Relaxed structures: Pbam Ru5Si3(100) on Fd-3m Ge(100)

2 cells of Ru5Si3(100) on 5 of Ge(100), with [001] along [011]; the film is strained by +2.3% and −0.4% in the plane and −0.8% along its normal. The learned potential PET-MAD placed the film on the substrate, for up to three pairs of terminations. DFT then relaxed up to 6 Å on each side of the interface, with the rest of the substrate held and the rest of the film rigid, and the same atoms of each slab alone.

The interface (80 Ge, 10 H, 50 Ru and 30 Si atoms), relaxed in r2SCAN+rVV10:
170
Lattice="4.0008 0 0 0 20.004 0 0 0 50.4" pbc="T T F"
H 1.194 2.016 7.546
H 1.194 6.016 7.546
H 1.194 10.017 7.546
H 1.194 14.018 7.546
H 1.194 18.019 7.546
H 2.812 2.007 7.551
H 2.812 6.008 7.551
H 2.812 10.009 7.551
H 2.812 14.01 7.551
H 2.812 18.011 7.551
Ge 0.005 2.009 8.49
Ge 0.005 6.01 8.49
Ge 0.005 10.011 8.49
Ge 0.005 14.011 8.49
Ge 0.005 18.012 8.49
Ge 0.003 0.008 9.868
Ge 0.003 4.009 9.868
Ge 0.003 8.01 9.868
Ge 0.003 12.011 9.868
Ge 0.003 16.012 9.868
Ge 2.004 0.005 11.277
Ge 2.004 4.005 11.277
Ge 2.004 8.006 11.277
Ge 2.004 12.007 11.277
Ge 2.004 16.008 11.277
Ge 2.001 2.005 12.698
Ge 2.001 6.005 12.698
Ge 2.001 10.006 12.698
Ge 2.001 14.007 12.698
Ge 2.001 18.008 12.698
Ge 0 2 14.114
Ge 0 6.001 14.114
Ge 0 10.002 14.114
Ge 0 14.003 14.114
Ge 0 18.004 14.114
Ge 0 0 15.529
Ge 0 4.001 15.529
Ge 0 8.002 15.529
Ge 0 12.002 15.529
Ge 0 16.003 15.529
Ge 2 0 16.943
Ge 2 4.001 16.943
Ge 2 8.002 16.943
Ge 2 12.002 16.943
Ge 2 16.003 16.943
Ge 2 2 18.358
Ge 2 6.001 18.358
Ge 2 10.002 18.358
Ge 2 14.003 18.358
Ge 2 18.004 18.358
Ge 0 2 19.772
Ge 0 6.001 19.772
Ge 0 10.002 19.772
Ge 0 14.003 19.772
Ge 0 18.004 19.772
Ge 0 0 21.187
Ge 0 4.001 21.187
Ge 0 8.002 21.187
Ge 0 12.002 21.187
Ge 0 16.003 21.187
Ge 2 0 22.601
Ge 2 4.001 22.601
Ge 2 8.002 22.601
Ge 2 12.002 22.601
Ge 2 16.003 22.601
Ge 2 2 24.016
Ge 2 6.001 24.016
Ge 2 10.002 24.016
Ge 2 14.003 24.016
Ge 2 18.004 24.016
Ge 0 2.065 25.444
Ge 0 13.9 25.375
Ge 0 18.039 25.36
Ge 0 5.997 25.508
Ge 0 10.04 25.48
Ge 4 15.968 26.595
Ge 4 0.01 26.78
Ge 4 8.053 26.929
Ge 4 3.986 27.014
Ge 4 12.042 26.995
Ge 1.999 15.918 27.898
Ge 1.999 19.879 28.135
Ge 1.999 8.124 28.375
Ge 1.999 12.282 28.442
Ge 2 3.744 28.492
Ge 1.994 17.807 29.399
Ge 1.998 5.959 29.809
Ge 1.998 14.838 30.001
Ge 1.998 10.138 30.075
Ge 1.998 0.92 30.268
Ru 1.998 3.196 30.886
Ru 1.998 12.562 30.888
Si 3.998 18.281 31.056
Ru 3.998 5.347 31.161
Si 3.998 7.994 31.278
Ru 3.999 14.9 31.267
Ru 3.999 10.432 31.615
Ru 3.998 0.696 31.744
Ru 1.999 17.048 31.79
Ru 1.998 7.139 32.045
Si 3.998 3.164 32.241
Si 3.999 12.811 32.272
Si 1.998 19.534 32.769
Si 1.998 9.482 32.868
Ru 1.998 4.614 33.072
Ru 1.998 14.501 33.054
Si 3.998 15.965 33.386
Ru 1.998 1.853 33.525
Si 3.998 5.948 33.548
Ru 1.998 11.753 33.52
Ru 3.998 18.443 33.479
Ru 3.998 8.444 33.651
Ru 3.998 3.353 34.619
Ru 3.998 13.301 34.627
Ru 1.998 16.776 34.551
Si 3.998 0.894 34.714
Ru 1.997 6.816 34.664
Si 3.998 10.879 34.795
Ru 1.998 19.537 35.335
Ru 1.998 9.535 35.398
Si 1.997 4.514 35.495
Si 1.997 14.52 35.468
Si 3.998 18.079 35.978
Si 3.998 8.126 36.092
Ru 1.999 2.232 36.224
Ru 3.996 5.575 36.245
Ru 1.999 12.235 36.224
Ru 3.996 15.578 36.245
Ru 4 0.576 37.149
Ru 4 10.578 37.149
Ru 1.998 7.232 37.173
Ru 1.998 17.235 37.173
Si 3.998 3.102 37.324
Si 3.998 13.104 37.324
Ru 1.996 4.472 37.996
Si 1.999 9.474 37.994
Ru 1.996 14.474 37.996
Si 1.999 19.476 37.994
Si 3.999 5.836 38.672
Si 3.999 15.838 38.672
Ru 1.998 1.753 38.812
Ru 4 8.336 38.814
Ru 1.998 11.755 38.812
Ru 4 18.338 38.814
Si 3.999 0.865 39.841
Ru 3.997 3.429 39.771
Ru 2 6.73 39.764
Si 3.999 10.867 39.841
Ru 3.997 13.431 39.771
Ru 2 16.732 39.764
Si 1.997 4.444 40.517
Ru 2 9.49 40.458
Si 1.997 14.446 40.517
Ru 2 19.492 40.458
Si 0.001 8.153 41.218
Si 0.001 18.155 41.218
Ru 2.003 2.11 41.435
Ru 2.003 12.112 41.435
Ru 0 5.706 41.496
Ru 0 15.708 41.496
Ru 0.001 0.452 42.213
Ru 0.001 10.454 42.213
Si 0 3.188 42.298
Ru 2 7.211 42.33
Si 0 13.19 42.298
Ru 2 17.213 42.33
Ru 1.997 4.601 42.831
Ru 1.997 14.603 42.831
Si 2.003 9.515 42.921
Si 2.003 19.517 42.921

The strained slab of Pbam Ru5Si3(100) alone (50 Ru and 30 Si atoms), relaxed in r2SCAN+rVV10:
80
Lattice="4.0008 0 0 0 20.004 0 0 0 25.6" pbc="T T F"
Ru 1.997 2.416 6.927
Ru 1.998 12.383 6.933
Si 3.998 8.467 7.026
Si 3.998 18.483 7.018
Ru 3.998 5.704 7.103
Ru 3.998 15.738 7.105
Ru 1.997 7.164 7.759
Si 3.998 13.402 7.835
Ru 1.998 17.168 7.758
Ru 3.998 0.79 7.858
Si 3.998 3.386 7.856
Ru 3.998 10.787 7.86
Si 1.997 9.498 8.541
Si 1.998 19.504 8.556
Ru 1.998 4.518 8.735
Ru 1.997 14.524 8.732
Ru 1.998 1.803 9.4
Si 3.998 5.851 9.432
Ru 3.998 8.433 9.445
Ru 1.998 11.8 9.402
Si 3.998 15.852 9.435
Ru 3.998 18.437 9.441
Ru 3.998 3.381 10.322
Ru 3.998 13.381 10.309
Ru 1.997 6.795 10.366
Ru 1.997 16.795 10.366
Si 3.998 0.846 10.483
Si 3.998 10.849 10.485
Si 1.996 4.518 11.232
Ru 1.998 9.546 11.179
Si 1.997 14.516 11.228
Ru 1.998 19.549 11.177
Si 3.998 8.156 11.897
Si 3.998 18.156 11.894
Ru 1.999 2.256 12.005
Ru 3.996 5.599 12.027
Ru 1.999 12.258 12.005
Ru 3.996 15.601 12.027
Ru 3.999 0.6 12.931
Ru 3.999 10.602 12.931
Ru 1.998 7.256 12.955
Ru 1.998 17.258 12.955
Si 3.998 3.126 13.106
Si 3.998 13.128 13.106
Ru 1.996 4.496 13.778
Si 1.998 9.498 13.776
Ru 1.996 14.498 13.778
Si 1.998 19.5 13.776
Si 3.999 5.86 14.454
Si 3.999 15.862 14.454
Ru 1.998 1.777 14.594
Ru 4 8.36 14.596
Ru 1.998 11.779 14.594
Ru 4 18.362 14.596
Ru 1.999 6.754 15.546
Ru 1.999 16.756 15.546
Si 3.999 0.889 15.623
Ru 3.996 3.453 15.553
Si 3.999 10.891 15.623
Ru 3.996 13.455 15.553
Ru 2 9.514 16.24
Ru 2 19.516 16.24
Si 1.997 4.468 16.299
Si 1.997 14.47 16.299
Si 0.001 8.177 17
Si 0.001 18.179 17
Ru 2.003 2.134 17.217
Ru 2.003 12.136 17.217
Ru 0 5.73 17.278
Ru 0 15.732 17.278
Ru 0.001 0.476 17.995
Ru 0.001 10.478 17.995
Si 0 3.211 18.081
Ru 2 7.234 18.112
Si 0 13.213 18.081
Ru 2 17.236 18.112
Ru 1.997 4.625 18.613
Ru 1.997 14.627 18.613
Si 2.003 9.539 18.703
Si 2.003 19.541 18.703

The interface (80 Ge, 10 H, 50 Ru and 30 Si atoms), relaxed in r2SCAN+rVV10:
170
Lattice="4.0008 0 0 0 20.004 0 0 0 50.4" pbc="T T F"
H 1.194 2.016 7.598
H 2.812 2.007 7.603
H 1.194 6.016 7.598
H 2.812 6.008 7.603
H 1.194 10.017 7.598
H 2.812 10.009 7.603
H 1.194 14.018 7.598
H 2.812 14.01 7.603
H 1.194 18.019 7.598
H 2.812 18.011 7.603
Ge 0.005 2.009 8.542
Ge 0.005 6.01 8.542
Ge 0.005 10.011 8.542
Ge 0.005 14.011 8.542
Ge 0.005 18.012 8.542
Ge 0.003 0.008 9.92
Ge 0.003 4.009 9.92
Ge 0.003 8.01 9.92
Ge 0.003 12.011 9.92
Ge 0.003 16.012 9.92
Ge 2.004 0.005 11.329
Ge 2.004 4.005 11.329
Ge 2.004 8.006 11.329
Ge 2.004 12.007 11.329
Ge 2.004 16.008 11.329
Ge 2.001 2.005 12.75
Ge 2.001 6.005 12.75
Ge 2.001 10.006 12.75
Ge 2.001 14.007 12.75
Ge 2.001 18.008 12.75
Ge 0 2 14.166
Ge 0 6.001 14.166
Ge 0 10.002 14.166
Ge 0 14.003 14.166
Ge 0 18.004 14.166
Ge 0 0 15.581
Ge 0 4.001 15.581
Ge 0 8.002 15.581
Ge 0 12.002 15.581
Ge 0 16.003 15.581
Ge 2 0 16.995
Ge 2 4.001 16.995
Ge 2 8.002 16.995
Ge 2 12.002 16.995
Ge 2 16.003 16.995
Ge 2 2 18.41
Ge 2 6.001 18.41
Ge 2 10.002 18.41
Ge 2 14.003 18.41
Ge 2 18.004 18.41
Ge 0 2 19.825
Ge 0 6.001 19.825
Ge 0 10.002 19.825
Ge 0 14.003 19.825
Ge 0 18.004 19.825
Ge 0 0 21.239
Ge 0 4.001 21.239
Ge 0 8.002 21.239
Ge 0 12.002 21.239
Ge 0 16.003 21.239
Ge 2 0 22.654
Ge 2 4.001 22.654
Ge 2 8.002 22.654
Ge 2 12.002 22.654
Ge 2 16.003 22.654
Ge 2 2 24.068
Ge 2 6.001 24.068
Ge 2 10.002 24.068
Ge 2 14.003 24.068
Ge 2 18.004 24.068
Ge 0.024 1.923 25.492
Ge 0.043 6.077 25.491
Ge 0.033 10.01 25.486
Ge 3.932 14.03 25.502
Ge 3.957 17.988 25.518
Ge 0.124 4.001 26.778
Ge 3.963 12.015 26.9
Ge 3.395 15.999 26.921
Ge 0.33 8.071 26.969
Ge 0.093 19.956 27.014
Ge 2.138 4.007 28.162
Ge 1.958 11.932 28.335
Ge 2.41 8.133 28.44
Ge 1.216 15.997 28.451
Ge 2.131 19.889 28.52
Ge 2.198 2.095 29.631
Ge 2.427 5.976 29.594
Ge 2.523 13.887 29.855
Ge 0.536 17.932 29.884
Ge 1.334 10.127 29.99
Ru 0.534 15.209 30.739
Ru 3.315 8.911 30.776
Ru 2.536 18.937 30.846
Ru 0.428 5.625 31.103
Si 0.42 3.209 31.353
Si 0.466 12.919 31.378
Si 2.504 16.499 31.781
Ru 2.476 1.536 31.907
Ru 2.442 11.528 31.878
Si 2.444 6.655 31.964
Ru 0.503 17.559 32.45
Si 0.474 0.124 32.452
Ru 2.441 4.205 32.538
Si 0.436 10.235 32.547
Ru 2.508 14.207 32.53
Ru 0.477 7.714 32.823
Ru 2.432 9.245 33.512
Ru 2.482 19.27 33.512
Ru 0.469 2.571 33.629
Si 0.466 5.092 33.69
Ru 0.484 12.618 33.669
Si 0.495 15.158 33.652
Ru 2.498 16.511 34.304
Ru 2.501 6.481 34.4
Si 2.481 11.489 34.411
Si 2.472 1.479 34.466
Si 0.489 17.886 34.952
Ru 0.476 0.347 35.233
Ru 2.475 3.797 35.164
Si 0.487 7.775 35.214
Ru 0.474 10.337 35.208
Ru 2.482 13.804 35.18
Ru 0.483 5.397 36.098
Ru 2.48 8.748 36.13
Ru 0.483 15.439 36.059
Ru 2.48 18.75 36.13
Si 0.48 2.876 36.283
Si 0.48 12.878 36.283
Ru 2.482 1.506 36.952
Si 2.479 6.507 36.952
Ru 2.482 11.508 36.952
Si 2.479 16.509 36.952
Si 0.48 0.14 37.624
Si 0.48 10.142 37.624
Ru 2.482 4.272 37.776
Ru 0.479 7.615 37.798
Ru 2.482 14.274 37.776
Ru 0.479 17.617 37.798
Ru 0.481 2.668 38.66
Ru 2.48 9.245 38.726
Ru 0.481 12.67 38.66
Ru 2.48 19.246 38.726
Si 0.481 5.204 38.751
Si 0.481 15.206 38.751
Si 2.482 1.542 39.481
Ru 2.479 6.547 39.548
Si 2.482 11.544 39.481
Ru 2.479 16.549 39.548
Ru 0.481 0.393 40.224
Ru 0.481 10.396 40.224
Si 0.479 7.883 40.268
Si 0.479 17.885 40.268
Ru 2.479 3.73 40.363
Ru 2.479 13.732 40.363
Ru 0.479 5.264 41.136
Ru 0.479 15.266 41.136
Ru 2.478 8.878 41.357
Ru 2.478 18.88 41.357
Ru 2.486 1.513 41.955
Si 0.483 3.027 41.99
Si 2.478 6.465 41.989
Ru 2.486 11.515 41.955
Si 0.483 13.029 41.99
Si 2.478 16.467 41.989
Si 0.479 9.903 42.517
Si 0.479 19.905 42.517
Ru 0.478 7.476 42.759
Ru 0.478 17.478 42.759
Ru 2.484 4.247 42.863
Ru 2.484 14.249 42.863

The strained slab of Pbam Ru5Si3(100) alone (50 Ru and 30 Si atoms), relaxed in r2SCAN+rVV10:
80
Lattice="4.0008 0 0 0 20.004 0 0 0 25.6" pbc="T T F"
Ru 2.458 8.722 6.817
Ru 2.457 18.724 6.817
Ru 0.456 5.524 6.955
Ru 0.456 15.526 6.954
Si 0.456 3.092 7.244
Si 0.456 13.094 7.244
Si 2.456 6.549 7.706
Si 0.457 9.935 7.664
Si 2.457 16.551 7.706
Si 0.456 19.937 7.665
Ru 2.456 1.508 7.794
Ru 2.456 11.51 7.795
Ru 2.457 4.147 8.364
Ru 2.457 14.149 8.364
Ru 0.456 7.729 8.555
Ru 0.456 17.731 8.555
Ru 2.456 9.274 9.335
Ru 2.456 19.276 9.335
Ru 0.456 2.709 9.55
Si 0.456 5.198 9.451
Ru 0.456 12.712 9.55
Si 0.456 15.201 9.451
Si 2.456 1.461 10.228
Ru 2.456 6.506 10.19
Si 2.456 11.463 10.228
Ru 2.456 16.508 10.19
Si 0.456 7.897 10.928
Si 0.456 17.9 10.928
Ru 2.456 3.805 11.011
Ru 2.456 13.807 11.011
Ru 0.456 0.416 11.114
Ru 0.456 10.418 11.114
Ru 0.456 5.442 11.909
Ru 0.456 15.444 11.909
Ru 2.456 8.769 11.978
Ru 2.456 18.771 11.978
Si 0.456 2.897 12.132
Si 0.456 12.899 12.132
Ru 2.458 1.527 12.801
Si 2.455 6.528 12.8
Ru 2.458 11.529 12.801
Si 2.455 16.53 12.8
Si 0.456 0.161 13.473
Si 0.456 10.163 13.473
Ru 2.458 4.293 13.625
Ru 0.454 7.636 13.646
Ru 2.458 14.295 13.625
Ru 0.454 17.638 13.646
Ru 0.457 2.689 14.509
Ru 0.457 12.691 14.509
Si 0.457 5.224 14.6
Ru 2.456 9.265 14.575
Si 0.457 15.226 14.6
Ru 2.456 19.267 14.575
Si 2.458 1.562 15.33
Si 2.458 11.565 15.33
Ru 2.454 6.568 15.397
Ru 2.454 16.57 15.397
Ru 0.457 0.414 16.073
Si 0.455 7.904 16.116
Ru 0.457 10.416 16.073
Si 0.455 17.906 16.116
Ru 2.455 3.751 16.212
Ru 2.455 13.753 16.212
Ru 0.454 5.285 16.985
Ru 0.454 15.287 16.985
Ru 2.454 8.899 17.206
Ru 2.454 18.901 17.206
Ru 2.461 1.534 17.804
Si 0.459 3.048 17.838
Si 2.454 6.486 17.838
Ru 2.461 11.536 17.804
Si 0.459 13.05 17.838
Si 2.454 16.488 17.838
Si 0.455 9.924 18.366
Si 0.455 19.926 18.366
Ru 0.454 7.497 18.608
Ru 0.454 17.499 18.608
Ru 2.459 4.268 18.712
Ru 2.459 14.27 18.712

The interface (80 Ge, 10 H, 50 Ru and 30 Si atoms), relaxed in r2SCAN+rVV10:
170
Lattice="4.0008 0 0 0 20.004 0 0 0 50.4" pbc="T T F"
H 1.194 2.016 7.572
H 2.812 2.007 7.577
H 1.194 6.016 7.572
H 2.812 6.008 7.577
H 1.194 10.017 7.572
H 2.812 10.009 7.577
H 1.194 14.018 7.572
H 2.812 14.01 7.577
H 1.194 18.019 7.572
H 2.812 18.011 7.577
Ge 0.005 2.009 8.516
Ge 0.005 6.01 8.516
Ge 0.005 10.011 8.516
Ge 0.005 14.011 8.516
Ge 0.005 18.012 8.516
Ge 0.003 0.008 9.894
Ge 0.003 4.009 9.894
Ge 0.003 8.01 9.894
Ge 0.003 12.011 9.894
Ge 0.003 16.012 9.894
Ge 2.004 0.005 11.303
Ge 2.004 4.005 11.303
Ge 2.004 8.006 11.303
Ge 2.004 12.007 11.303
Ge 2.004 16.008 11.303
Ge 2.001 2.005 12.724
Ge 2.001 6.005 12.724
Ge 2.001 10.006 12.724
Ge 2.001 14.007 12.724
Ge 2.001 18.008 12.724
Ge 0 2 14.141
Ge 0 6.001 14.141
Ge 0 10.002 14.141
Ge 0 14.003 14.141
Ge 0 18.004 14.141
Ge 0 0 15.555
Ge 0 4.001 15.555
Ge 0 8.002 15.555
Ge 0 12.002 15.555
Ge 0 16.003 15.555
Ge 2 0 16.97
Ge 2 4.001 16.97
Ge 2 8.002 16.97
Ge 2 12.002 16.97
Ge 2 16.003 16.97
Ge 2 2 18.384
Ge 2 6.001 18.384
Ge 2 10.002 18.384
Ge 2 14.003 18.384
Ge 2 18.004 18.384
Ge 0 2 19.799
Ge 0 6.001 19.799
Ge 0 10.002 19.799
Ge 0 14.003 19.799
Ge 0 18.004 19.799
Ge 0 0 21.213
Ge 0 4.001 21.213
Ge 0 8.002 21.213
Ge 0 12.002 21.213
Ge 0 16.003 21.213
Ge 2 0 22.628
Ge 2 4.001 22.628
Ge 2 8.002 22.628
Ge 2 12.002 22.628
Ge 2 16.003 22.628
Ge 2 2 24.042
Ge 2 6.001 24.042
Ge 2 10.002 24.042
Ge 2 14.003 24.042
Ge 2 18.004 24.042
Ge 3.974 13.914 25.42
Ge 3.989 18.015 25.397
Ge 3.979 2.114 25.506
Ge 0.039 9.916 25.472
Ge 0.042 5.96 25.574
Ge 3.914 15.971 26.694
Ge 3.985 0.027 26.763
Ge 3.852 11.919 26.858
Ge 0.59 7.979 26.955
Ge 3.814 4 27.192
Ge 1.902 15.979 28.045
Ge 1.988 19.917 28.142
Ge 1.817 11.901 28.289
Ge 2.784 8.083 28.521
Ge 1.738 3.729 28.792
Ge 1.691 14.042 29.431
Ge 1.587 17.925 29.392
Ge 3.492 6.133 29.937
Ge 1.656 1.452 29.968
Ge 1.429 10.26 30.115
Si 3.522 3.607 30.922
Ru 3.435 8.841 30.851
Ru 3.611 18.566 30.93
Si 3.64 13.755 31.012
Ru 1.491 4.993 31.09
Ru 3.646 1.349 31.505
Si 1.481 7.496 31.628
Ru 3.509 11.466 31.593
Si 1.621 17.382 31.728
Ru 1.604 14.75 31.799
Ru 3.499 6.528 32.467
Ru 1.617 19.839 32.485
Ru 1.488 9.916 32.603
Ru 3.622 16.366 32.573
Si 1.596 2.216 32.812
Si 1.536 12.38 32.802
Ru 3.523 3.792 33.259
Si 3.508 8.757 33.43
Si 3.605 18.748 33.384
Ru 3.567 13.736 33.486
Si 1.531 5.216 33.785
Ru 3.579 1.018 34.148
Ru 1.518 7.653 34.202
Ru 3.521 11.026 34.197
Si 1.567 15.062 34.242
Ru 1.592 17.669 34.208
Ru 1.557 2.687 35.103
Ru 3.533 5.97 35.078
Ru 1.546 12.636 35.169
Ru 3.572 16.04 35.16
Si 1.574 0.179 35.286
Si 1.53 10.116 35.292
Ru 3.571 18.772 35.943
Si 3.556 3.762 35.97
Ru 3.539 8.751 35.958
Si 3.549 13.76 36.006
Si 1.554 7.373 36.635
Si 1.554 17.375 36.635
Ru 3.556 1.502 36.787
Ru 1.552 4.846 36.809
Ru 3.556 11.505 36.787
Ru 1.552 14.848 36.809
Ru 3.554 6.503 37.736
Ru 1.555 9.848 37.713
Ru 3.554 16.505 37.736
Ru 1.555 19.85 37.713
Si 1.554 2.372 37.888
Si 1.554 12.374 37.888
Si 3.556 8.758 38.502
Si 3.556 18.759 38.502
Ru 3.553 3.778 38.562
Ru 3.553 13.78 38.562
Ru 3.554 1.039 39.344
Si 1.553 5.086 39.286
Ru 3.554 11.041 39.344
Si 1.553 15.088 39.286
Ru 1.556 7.588 39.377
Ru 1.556 17.59 39.377
Si 1.556 0.08 40.309
Ru 1.553 2.666 40.256
Si 1.556 10.082 40.309
Ru 1.553 12.668 40.256
Ru 3.554 6.025 40.379
Ru 3.554 16.027 40.379
Ru 3.556 8.77 40.981
Ru 3.556 18.772 40.981
Si 3.553 3.714 41.173
Si 3.553 13.716 41.173
Si 1.565 7.481 41.82
Si 1.565 17.483 41.82
Ru 3.559 1.357 41.917
Ru 1.552 4.897 41.944
Ru 3.559 11.359 41.917
Ru 1.552 14.899 41.944
Ru 1.557 9.81 42.607
Ru 1.557 19.812 42.607
Si 1.558 2.504 42.675
Si 1.558 12.506 42.675
Ru 3.57 6.809 42.855
Ru 3.57 16.811 42.855

The strained slab of Pbam Ru5Si3(100) alone (50 Ru and 30 Si atoms), relaxed in r2SCAN+rVV10:
80
Lattice="4.0008 0 0 0 20.004 0 0 0 25.6" pbc="T T F"
Si 3.562 3.764 6.908
Ru 3.561 8.755 6.941
Si 3.562 13.764 6.908
Ru 3.561 18.758 6.941
Ru 3.562 1.443 7.415
Ru 3.562 11.443 7.416
Si 1.562 7.359 7.455
Si 1.562 17.361 7.455
Ru 1.562 4.69 7.586
Ru 1.562 14.693 7.585
Ru 1.562 9.875 8.221
Ru 1.562 19.877 8.22
Ru 3.562 6.356 8.352
Ru 3.562 16.358 8.352
Si 1.562 2.315 8.591
Si 1.562 12.318 8.59
Ru 3.562 3.722 9.332
Si 3.562 8.694 9.284
Ru 3.562 13.724 9.332
Si 3.562 18.696 9.284
Ru 3.562 0.992 9.993
Si 1.561 5.079 9.978
Ru 1.561 7.653 10.016
Ru 3.562 10.994 9.994
Si 1.561 15.081 9.978
Ru 1.561 17.655 10.016
Ru 1.562 2.583 10.962
Ru 3.561 5.99 10.979
Ru 1.562 12.585 10.962
Ru 3.561 15.992 10.979
Si 1.561 0.097 11.141
Si 1.561 10.099 11.141
Si 3.561 3.714 11.85
Ru 3.562 8.719 11.785
Si 3.561 13.716 11.85
Ru 3.562 18.721 11.785
Si 1.561 7.324 12.476
Si 1.561 17.326 12.476
Ru 3.563 1.454 12.628
Ru 1.56 4.797 12.65
Ru 3.563 11.456 12.628
Ru 1.56 14.799 12.65
Ru 3.562 6.454 13.577
Ru 1.563 9.8 13.553
Ru 3.562 16.456 13.577
Ru 1.563 19.802 13.553
Si 1.562 2.324 13.729
Si 1.562 12.326 13.729
Si 3.563 8.709 14.342
Si 3.563 18.711 14.342
Ru 3.56 3.73 14.402
Ru 3.56 13.732 14.402
Si 1.56 5.038 15.127
Si 1.56 15.04 15.127
Ru 3.562 0.991 15.184
Ru 1.563 7.54 15.218
Ru 3.562 10.993 15.184
Ru 1.563 17.542 15.218
Ru 1.56 2.618 16.097
Ru 1.56 12.62 16.097
Si 1.563 0.032 16.15
Ru 3.562 5.976 16.22
Si 1.563 10.034 16.15
Ru 3.562 15.979 16.22
Ru 3.564 8.722 16.822
Ru 3.564 18.724 16.822
Si 3.561 3.666 17.014
Si 3.561 13.668 17.014
Si 1.572 7.432 17.661
Si 1.572 17.434 17.661
Ru 3.567 1.309 17.758
Ru 1.559 4.849 17.785
Ru 3.567 11.311 17.758
Ru 1.559 14.851 17.785
Ru 1.564 9.762 18.448
Ru 1.564 19.764 18.448
Si 1.565 2.456 18.515
Si 1.565 12.458 18.515
Ru 3.578 6.761 18.696
Ru 3.578 16.763 18.696
